Relaxed structures from a DFT study of interstitial H at the Ga core of the 30° Shockley partial in GaAs (F-43m)

They can include metastable forms and reference structures, such as a clean host or a free molecule. Learned potentials proposed many of the starting structures, and made any amorphous part.

The defect in the dipole's cell (As288Ga288H, charge +1), relaxed in r2SCAN:
577
Lattice="21.4436 -19.6645 0.9696 20.3312 19.6645 -0.8532 0 0 16.0337" pbc="T T T"
As 12.498 9.401 -0.353
Ga 28.723 10.224 -0.287
As 17.195 6.132 -0.181
As 24.149 6.125 -0.154
Ga 19.515 6.942 -0.151
Ga 26.454 6.94 -0.208
As 19.49 9.394 -0.159
As 26.426 9.39 -0.209
Ga 14.834 10.208 -0.226
Ga 21.806 10.208 -0.156
As 14.866 12.671 -0.194
Ga 17.258 3.681 -0.119
Ga 24.21 3.675 -0.103
As 21.808 12.662 -0.117
Ga 17.199 13.488 -0.122
Ga 24.118 13.478 -0.148
As 24.141 15.931 -0.072
As 17.264 15.944 -0.032
Ga 19.595 16.779 -0.013
As 12.968 -0.458 0.141
Ga 15.212 0.412 0.051
Ga 26.832 -2.832 0.248
Ga 12.986 -2.919 0.287
As 29.294 -6.946 0.406
Ga 10.73 -6.307 0.47
Ga 31.658 -6.21 0.546
As 10.758 -3.898 0.477
As 8.393 -7.008 0.597
Ga 6.103 -2.902 0.722
As 31.862 -3.744 0.751
As 6.142 -0.428 0.861
Ga 34.173 -2.8 0.959
Ga 3.905 0.442 0.969
As 41.232 -0.422 1.104
Ga 38.945 0.416 1.168
As 4.221 2.884 1.206
As 34.19 -0.358 1.292
Ga 6.582 3.683 1.269
As 6.636 6.141 1.371
Ga 34.495 3.751 1.506
As 34.528 6.191 1.535
Ga 8.981 6.92 1.56
Ga 11.341 10.208 1.645
As 11.427 2.807 1.684
As 32.197 2.989 1.667
As 13.69 6.127 1.725
Ga 29.909 6.995 1.668
As 29.892 9.433 1.692
As 9.583 -0.624 1.765
Ga 13.742 3.671 1.798
Ga 27.674 3.683 1.843
As 27.621 6.136 1.785
Ga 16.018 6.942 1.809
As 16.004 9.399 1.792
As 22.961 9.39 1.844
Ga 18.329 10.212 1.843
Ga 25.27 10.203 1.804
As 25.264 12.654 1.837
As 30.055 -0.403 1.932
As 18.429 2.857 1.909
As 25.377 2.861 1.904
Ga 20.74 3.673 1.917
As 20.678 6.124 1.862
Ga 22.989 6.939 1.851
As 18.346 12.668 1.884
Ga 20.666 13.488 1.899
As 23.208 -0.419 2.041
Ga 25.501 0.413 2.009
As 20.717 15.943 1.985
Ga 23.032 16.775 1.962
As 16.274 -0.417 2.112
Ga 11.766 0.393 2.075
Ga 18.57 0.409 2.066
As 18.734 -16.786 2.21
Ga 21.046 -15.956 2.177
As 21.036 -3.686 2.186
Ga 16.405 -2.869 2.215
Ga 23.344 -2.869 2.188
As 21.108 -13.502 2.252
Ga 16.501 -12.668 2.312
Ga 23.428 -12.686 2.263
As 16.503 -10.219 2.335
As 23.45 -10.228 2.29
Ga 18.811 -9.406 2.291
Ga 25.773 -9.419 2.334
As 18.788 -6.954 2.273
As 25.766 -6.96 2.306
Ga 21.098 -6.139 2.256
As 14.114 -3.706 2.306
As 28.045 -3.685 2.273
Ga 14.155 -6.159 2.352
Ga 28.091 -6.145 2.384
Ga 9.557 -3.012 2.408
Ga 30.34 -2.793 2.402
Ga 32.184 0.653 2.382
As 30.451 -10.267 2.489
Ga 11.877 -9.442 2.466
As 11.862 -7 2.495
As 32.821 -6.988 2.59
Ga 7.235 -6.202 2.616
As 7.252 -3.758 2.671
Ga 7.496 0.412 2.748
Ga 35.162 -6.174 2.78
As 35.271 -3.717 2.925
Ga 37.606 -2.888 2.976
As 2.838 -0.425 2.979
Ga 0.556 0.422 3.041
As 37.805 -0.432 3.158
Ga 35.527 0.379 3.257
As 7.796 2.825 3.262
As 35.624 2.863 3.462
Ga 10.17 3.581 3.611
As 10.165 6.066 3.598
Ga 33.38 6.99 3.559
Ga 31.087 3.846 3.68
As 31.051 6.26 3.674
Ga 12.497 6.912 3.711
As 12.506 9.383 3.672
Ga 28.737 10.223 3.716
As 14.925 2.852 3.846
As 28.842 2.863 3.83
As 17.189 6.125 3.829
Ga 26.462 6.95 3.794
As 19.491 9.394 3.849
As 26.432 9.4 3.796
Ga 14.836 10.207 3.79
As 14.861 12.67 3.83
As 21.912 2.856 3.929
Ga 17.25 3.671 3.893
Ga 24.212 3.676 3.902
As 24.157 6.128 3.851
Ga 19.51 6.939 3.859
Ga 21.808 10.211 3.853
As 21.819 12.667 3.89
Ga 17.193 13.483 3.896
Ga 24.133 13.488 3.86
As 24.185 15.947 3.935
As 26.625 -0.42 4.043
Ga 22.05 0.406 4.036
Ga 28.909 0.385 3.961
As 17.268 15.938 4.007
Ga 19.588 16.776 4.012
As 19.76 -0.418 4.06
Ga 15.053 0.408 4.086
As 22.187 -16.782 4.175
Ga 17.586 -15.959 4.233
Ga 24.516 -15.953 4.187
As 17.573 -3.691 4.215
As 24.524 -3.693 4.212
Ga 19.872 -2.868 4.181
Ga 26.836 -2.862 4.244
As 12.731 -0.438 4.198
As 17.642 -13.502 4.299
As 24.585 -13.498 4.27
Ga 19.952 -12.682 4.265
Ga 26.917 -12.689 4.334
As 19.966 -10.226 4.292
Ga 22.281 -9.412 4.29
As 15.327 -6.965 4.34
As 22.264 -6.957 4.269
Ga 17.629 -6.143 4.278
Ga 24.582 -6.146 4.294
Ga 12.938 -2.886 4.299
As 13.05 -10.241 4.437
As 26.95 -10.226 4.353
Ga 15.35 -9.412 4.351
As 29.298 -6.938 4.412
As 31.672 -3.59 4.428
Ga 29.285 -9.416 4.464
Ga 10.671 -6.143 4.487
Ga 31.628 -6.08 4.522
As 10.636 -3.664 4.5
As 8.385 -6.994 4.604
Ga 6.173 -2.903 4.724
As 6.419 -0.439 4.819
Ga 34.059 -2.836 4.885
Ga 4.094 0.416 4.941
Ga 32.259 0.65 4.865
As 41.164 -0.424 5.136
Ga 38.88 0.42 5.211
As 4.251 2.873 5.205
As 34.386 -0.423 5.28
Ga 6.598 3.675 5.263
As 6.648 6.137 5.367
Ga 34.514 3.756 5.484
As 34.536 6.195 5.543
As 32.23 2.976 5.63
Ga 8.987 6.925 5.561
Ga 11.33 10.248 5.635
As 11.385 2.783 5.715
As 13.68 6.105 5.744
Ga 29.902 7.007 5.703
As 29.89 9.442 5.711
Ga 13.723 3.643 5.819
Ga 27.665 3.688 5.814
As 27.615 6.142 5.791
Ga 16.011 6.93 5.82
As 16.003 9.389 5.804
Ga 25.269 10.2 5.811
As 30.237 -0.352 5.931
As 18.434 2.857 5.914
As 25.37 2.859 5.909
Ga 20.743 3.674 5.922
As 20.679 6.125 5.867
Ga 22.99 6.938 5.854
As 22.96 9.389 5.851
Ga 18.329 10.205 5.853
As 25.259 12.648 5.851
As 18.35 12.661 5.893
Ga 20.67 13.485 5.905
Ga 18.586 0.409 6.036
Ga 25.473 0.408 6.032
As 20.731 15.941 5.991
Ga 23.044 16.781 5.96
As 16.298 -0.423 6.058
As 23.186 -0.421 6.065
As 18.722 -16.783 6.224
Ga 21.038 -15.954 6.19
As 21.032 -3.687 6.199
Ga 16.405 -2.874 6.206
Ga 23.339 -2.87 6.193
As 21.104 -13.499 6.262
Ga 16.506 -12.665 6.318
Ga 23.423 -12.677 6.273
As 16.504 -10.217 6.347
As 23.45 -10.221 6.298
Ga 18.812 -9.405 6.302
Ga 25.775 -9.409 6.343
As 18.785 -6.953 6.286
As 25.772 -6.95 6.312
Ga 14.16 -6.163 6.345
Ga 21.095 -6.14 6.267
As 14.116 -3.711 6.283
As 28.07 -3.66 6.276
Ga 30.393 -2.781 6.325
Ga 11.624 0.381 6.272
Ga 11.877 -9.444 6.44
As 11.865 -7.004 6.436
Ga 28.098 -6.122 6.382
As 30.452 -10.262 6.493
As 32.795 -6.938 6.562
Ga 7.23 -6.214 6.634
Ga 9.524 -3.01 6.626
As 7.227 -3.774 6.717
Ga 35.136 -6.15 6.792
As 35.186 -3.691 6.904
As 2.877 -0.416 6.919
Ga 7.352 0.433 6.949
Ga 37.54 -2.875 6.975
Ga 0.589 0.423 6.998
As 37.715 -0.416 7.208
As 9.517 -0.617 7.256
Ga 35.424 0.45 7.336
As 7.759 2.853 7.29
As 35.604 2.905 7.479
Ga 10.149 3.6 7.633
As 10.156 6.08 7.607
Ga 33.373 6.997 7.564
Ga 31.082 3.737 7.661
As 31.07 6.186 7.671
Ga 12.489 6.93 7.714
As 12.496 9.405 7.666
Ga 28.723 10.225 7.727
As 28.809 2.895 7.824
As 17.197 6.131 7.838
Ga 26.452 6.945 7.8
As 26.425 9.393 7.804
Ga 14.832 10.213 7.794
As 14.857 12.676 7.827
Ga 28.985 0.454 7.884
As 14.948 2.849 7.854
As 21.907 2.854 7.938
Ga 17.259 3.68 7.899
Ga 24.208 3.676 7.906
As 24.148 6.126 7.859
Ga 19.517 6.941 7.867
As 19.492 9.393 7.86
Ga 21.808 10.207 7.862
As 21.81 12.661 7.902
Ga 17.192 13.488 7.897
Ga 24.119 13.477 7.87
As 24.145 15.931 7.948
As 26.69 -0.404 8.017
Ga 22.014 0.404 8.049
As 17.255 15.943 7.988
Ga 19.588 16.78 8.008
As 19.716 -0.415 8.075
Ga 15.213 0.411 8.069
As 22.196 -16.782 8.175
Ga 17.584 -15.955 8.248
Ga 24.525 -15.956 8.185
As 17.553 -3.687 8.224
As 24.528 -3.684 8.213
Ga 19.853 -2.866 8.185
Ga 26.841 -2.851 8.228
As 12.969 -0.459 8.158
As 17.64 -13.499 8.31
As 24.589 -13.5 8.269
Ga 19.951 -12.681 8.276
Ga 26.922 -12.698 8.335
As 19.969 -10.226 8.301
Ga 22.283 -9.41 8.299
As 22.267 -6.955 8.276
Ga 17.617 -6.14 8.288
Ga 24.583 -6.139 8.296
Ga 12.987 -2.919 8.304
As 13.029 -10.219 8.445
As 26.951 -10.232 8.357
Ga 15.338 -9.411 8.36
As 15.311 -6.96 8.351
As 29.292 -6.938 8.415
As 31.651 -3.588 8.398
Ga 29.282 -9.415 8.468
Ga 10.731 -6.306 8.486
Ga 31.62 -6.073 8.521
As 10.758 -3.898 8.494
As 8.393 -7.007 8.613
Ga 6.106 -2.902 8.741
Ga 34.007 -2.804 8.896
As 6.143 -0.427 8.879
Ga 3.907 0.443 8.987
As 41.229 -0.422 9.121
Ga 38.941 0.415 9.183
As 4.222 2.885 9.223
As 34.174 -0.363 9.296
Ga 6.583 3.685 9.286
As 6.637 6.143 9.387
Ga 34.493 3.754 9.517
As 34.528 6.193 9.55
Ga 8.982 6.924 9.575
Ga 11.328 10.249 9.642
As 11.427 2.807 9.7
As 32.19 3.006 9.677
As 13.691 6.128 9.742
Ga 29.908 7.002 9.681
As 29.892 9.439 9.708
As 9.584 -0.624 9.782
Ga 13.743 3.671 9.815
Ga 27.662 3.704 9.838
As 27.616 6.152 9.795
Ga 16.018 6.944 9.826
As 16.003 9.401 9.809
Ga 25.272 10.202 9.821
As 30.036 -0.387 9.942
As 18.431 2.856 9.926
As 25.372 2.865 9.913
Ga 20.741 3.672 9.932
As 20.679 6.124 9.879
Ga 22.991 6.938 9.867
As 22.963 9.389 9.861
Ga 18.329 10.212 9.861
As 18.344 12.668 9.9
As 25.266 12.653 9.855
Ga 20.665 13.487 9.916
Ga 25.497 0.415 10
As 20.716 15.943 10.002
Ga 23.032 16.775 9.979
As 16.275 -0.417 10.129
As 23.204 -0.416 10.051
Ga 11.767 0.394 10.092
Ga 18.57 0.408 10.082
As 18.733 -16.787 10.227
Ga 21.046 -15.956 10.195
As 21.024 -3.687 10.197
Ga 16.406 -2.869 10.232
Ga 23.325 -2.866 10.183
As 21.107 -13.502 10.269
Ga 16.5 -12.667 10.328
Ga 23.427 -12.686 10.279
As 23.448 -10.229 10.306
Ga 18.81 -9.406 10.307
Ga 25.772 -9.419 10.348
As 18.786 -6.954 10.289
As 25.76 -6.959 10.317
Ga 21.096 -6.14 10.27
As 14.115 -3.705 10.323
As 28.03 -3.677 10.278
Ga 30.343 -2.804 10.275
Ga 32.174 0.663 10.348
As 16.502 -10.219 10.351
Ga 14.156 -6.159 10.368
Ga 28.08 -6.136 10.38
Ga 9.559 -3.012 10.426
As 30.45 -10.262 10.501
Ga 11.877 -9.439 10.482
As 11.862 -6.998 10.512
As 32.793 -6.934 10.564
Ga 7.237 -6.202 10.633
As 7.255 -3.758 10.689
Ga 35.137 -6.151 10.79
Ga 7.497 0.412 10.765
As 35.184 -3.691 10.887
Ga 37.55 -2.886 10.97
As 2.837 -0.425 10.995
Ga 0.554 0.422 11.057
As 37.794 -0.434 11.17
Ga 35.515 0.376 11.261
As 7.798 2.826 11.278
As 35.618 2.861 11.474
Ga 10.171 3.583 11.627
As 10.165 6.069 11.613
Ga 33.381 6.994 11.575
Ga 31.087 3.861 11.691
As 31.051 6.271 11.69
Ga 12.494 6.924 11.72
As 12.499 9.401 11.67
Ga 28.738 10.223 11.735
As 28.826 2.913 11.831
As 17.19 6.125 11.845
Ga 26.462 6.952 11.813
As 26.433 9.401 11.815
Ga 14.831 10.217 11.802
As 14.852 12.682 11.834
Ga 28.87 0.457 11.922
As 14.926 2.852 11.862
As 21.913 2.856 11.946
Ga 17.251 3.671 11.91
Ga 24.212 3.677 11.916
As 24.157 6.129 11.868
Ga 19.512 6.939 11.876
As 19.492 9.393 11.866
Ga 21.809 10.21 11.87
As 21.82 12.666 11.906
Ga 17.187 13.488 11.908
Ga 24.134 13.487 11.876
As 26.608 -0.405 12.048
Ga 22.049 0.406 12.049
As 17.242 15.944 12.001
As 24.185 15.946 11.95
Ga 19.572 16.777 12.019
As 19.76 -0.418 12.076
Ga 15.055 0.408 12.103
As 22.187 -16.782 12.192
Ga 17.582 -15.96 12.248
Ga 24.515 -15.954 12.203
As 17.573 -3.691 12.233
As 24.48 -3.697 12.214
Ga 19.871 -2.868 12.198
Ga 26.768 -2.853 12.204
As 12.732 -0.437 12.215
As 17.64 -13.503 12.315
As 24.584 -13.499 12.287
Ga 19.951 -12.684 12.281
As 19.964 -10.228 12.309
Ga 22.279 -9.414 12.306
As 22.26 -6.959 12.286
Ga 24.579 -6.151 12.305
Ga 17.63 -6.143 12.296
Ga 12.94 -2.886 12.316
Ga 26.916 -12.69 12.35
As 26.947 -10.227 12.368
Ga 15.351 -9.411 12.368
As 15.327 -6.964 12.357
As 29.288 -6.945 12.41
As 31.675 -3.59 12.359
As 13.051 -10.238 12.454
Ga 29.283 -9.424 12.477
Ga 10.672 -6.143 12.505
Ga 31.608 -6.086 12.524
As 10.638 -3.664 12.518
As 8.386 -6.994 12.622
Ga 6.173 -2.903 12.741
As 6.419 -0.439 12.836
Ga 32.274 0.674 12.821
Ga 34.062 -2.81 12.903
Ga 4.094 0.416 12.957
As 41.158 -0.423 13.15
Ga 38.874 0.42 13.223
As 4.251 2.873 13.221
As 34.381 -0.409 13.3
Ga 6.598 3.674 13.279
As 6.648 6.136 13.384
Ga 34.512 3.757 13.497
As 32.225 2.981 13.642
As 34.535 6.195 13.559
Ga 8.988 6.922 13.577
Ga 11.332 10.242 13.645
As 11.385 2.784 13.732
Ga 29.903 7.006 13.724
As 29.89 9.441 13.731
Ga 30.055 -2.614 13.812
Ga 13.723 3.646 13.832
Ga 27.661 3.693 13.84
As 13.679 6.11 13.753
As 27.615 6.145 13.813
Ga 16.01 6.933 13.833
As 16 9.392 13.814
Ga 25.27 10.198 13.831
As 30.201 -0.236 13.905
As 18.436 2.857 13.931
As 25.368 2.864 13.928
Ga 20.745 3.673 13.94
As 20.68 6.124 13.885
Ga 22.991 6.937 13.873
As 22.961 9.388 13.869
Ga 18.328 10.207 13.867
As 25.259 12.647 13.869
As 18.348 12.664 13.904
Ga 20.669 13.487 13.918
Ga 25.462 0.414 14.042
As 20.724 15.942 13.997
Ga 23.039 16.781 13.972
As 16.3 -0.422 14.076
As 23.18 -0.42 14.083
Ga 18.588 0.409 14.054
As 18.718 -16.784 14.239
Ga 21.036 -15.954 14.206
As 21.03 -3.688 14.219
Ga 16.407 -2.874 14.225
Ga 23.335 -2.867 14.216
As 21.102 -13.499 14.279
Ga 16.506 -12.665 14.335
Ga 23.422 -12.679 14.289
As 23.448 -10.223 14.315
Ga 18.812 -9.405 14.319
As 18.786 -6.953 14.304
As 25.77 -6.952 14.331
Ga 21.096 -6.14 14.285
As 14.118 -3.711 14.302
As 27.952 -3.685 14.266
Ga 11.625 0.382 14.289
As 16.504 -10.217 14.364
Ga 25.774 -9.415 14.361
Ga 14.161 -6.163 14.363
Ga 28.106 -6.158 14.388
As 30.452 -10.263 14.509
Ga 11.877 -9.444 14.458
As 11.865 -7.004 14.454
As 32.802 -6.939 14.563
Ga 9.524 -3.01 14.643
Ga 7.229 -6.215 14.652
As 7.227 -3.775 14.734
Ga 35.145 -6.15 14.808
As 35.191 -3.687 14.919
As 2.875 -0.417 14.933
Ga 37.548 -2.872 14.986
Ga 0.587 0.422 15.012
Ga 7.352 0.433 14.965
As 37.717 -0.415 15.224
As 9.517 -0.617 15.273
As 7.759 2.852 15.307
H 31.411 -3.202 15.417
Ga 35.429 0.455 15.36
As 35.603 2.909 15.496
Ga 10.148 3.6 15.649
As 10.156 6.079 15.625
Ga 33.373 6.994 15.583
Ga 31.088 3.726 15.688
As 31.071 6.178 15.69
Ga 12.491 6.926 15.727
As 28.812 2.888 15.849
Ga 28.956 0.445 15.933
As 14.947 2.85 15.869
As 26.67 -0.399 16.038
As 21.908 2.853 15.958
As 19.718 -0.416 16.095
Ga 22.016 0.403 16.073
As 22.195 -16.783 16.191
Ga 24.524 -15.957 16.201
As 17.556 -3.687 16.244
As 24.529 -3.687 16.238
Ga 19.858 -2.866 16.209
Ga 17.584 -15.955 16.265
As 17.64 -13.499 16.327
As 24.588 -13.501 16.286
Ga 19.952 -12.681 16.293
As 19.969 -10.226 16.318
Ga 22.284 -9.41 16.317
As 22.27 -6.955 16.295
Ga 17.617 -6.14 16.306
Ga 24.588 -6.143 16.321
Ga 26.922 -12.702 16.352
As 26.949 -10.236 16.376
Ga 15.338 -9.412 16.377
As 15.312 -6.961 16.369
As 13.028 -10.222 16.463
Ga 29.282 -9.427 16.487
